Relaxed structures: Li2HgBr4

Hydrostatic pressure was applied to Li2HgBr4. The atoms and the lattice relaxed at each pressure.

Li2HgBr4 (I-42m), at 0.5 GPa, relaxed in r2SCAN:
{"group": "I-42m", "cell": {"a": 5.843, "c": 11.573}, "sites": [["Br", "8i", 0.2335, 0.2335, 0.6272], ["Hg", "2a", 0, 0, 0], ["Li", "4d", 0, 0.5, 0.25]]}

Li2HgBr4 (I-42m), at 0.5 GPa, relaxed in PBEsol:
{"group": "I-42m", "cell": {"a": 5.785, "c": 11.419}, "sites": [["Br", "8i", 0.2308, 0.2308, 0.6259], ["Hg", "2a", 0, 0, 0], ["Li", "4d", 0, 0.5, 0.25]]}

Li2HgBr4 (I-42m), at 0.5 GPa, relaxed in r2SCAN+D4:
{"group": "I-42m", "cell": {"a": 5.8, "c": 11.491}, "sites": [["Br", "8i", 0.2308, 0.2308, 0.6267], ["Hg", "2a", 0, 0, 0], ["Li", "4d", 0, 0.5, 0.25]]}

Li2HgBr4 (I-42m), at 1 GPa, relaxed in r2SCAN:
{"group": "I-42m", "cell": {"a": 5.787, "c": 11.465}, "sites": [["Br", "8i", 0.23, 0.23, 0.6265], ["Hg", "2a", 0, 0, 0], ["Li", "4d", 0, 0.5, 0.25]]}

Li2HgBr4 (I-42m), at 1 GPa, relaxed in PBEsol:
{"group": "I-42m", "cell": {"a": 5.722, "c": 11.322}, "sites": [["Br", "8i", 0.2268, 0.2268, 0.625], ["Hg", "2a", 0, 0, 0], ["Li", "4d", 0, 0.5, 0.25]]}

Li2HgBr4 (I-42m), at 1 GPa, relaxed in r2SCAN+D4:
{"group": "I-42m", "cell": {"a": 5.752, "c": 11.38}, "sites": [["Br", "8i", 0.2277, 0.2277, 0.6261], ["Hg", "2a", 0, 0, 0], ["Li", "4d", 0, 0.5, 0.25]]}

Li2HgBr4 (I-42m), at 1.5 GPa, relaxed in r2SCAN:
{"group": "I-42m", "cell": {"a": 5.743, "c": 11.358}, "sites": [["Br", "8i", 0.2272, 0.2272, 0.626], ["Hg", "2a", 0, 0, 0], ["Li", "4d", 0, 0.5, 0.25]]}

Li2HgBr4 (I-42m), at 1.5 GPa, relaxed in PBEsol:
{"group": "I-42m", "cell": {"a": 5.674, "c": 11.224}, "sites": [["Br", "8i", 0.2237, 0.2237, 0.6244], ["Hg", "2a", 0, 0, 0], ["Li", "4d", 0, 0.5, 0.25]]}

Li2HgBr4 (I-42m), at 1.5 GPa, relaxed in r2SCAN+D4:
{"group": "I-42m", "cell": {"a": 5.715, "c": 11.272}, "sites": [["Br", "8i", 0.2253, 0.2253, 0.6257], ["Hg", "2a", 0, 0, 0], ["Li", "4d", 0, 0.5, 0.25]]}
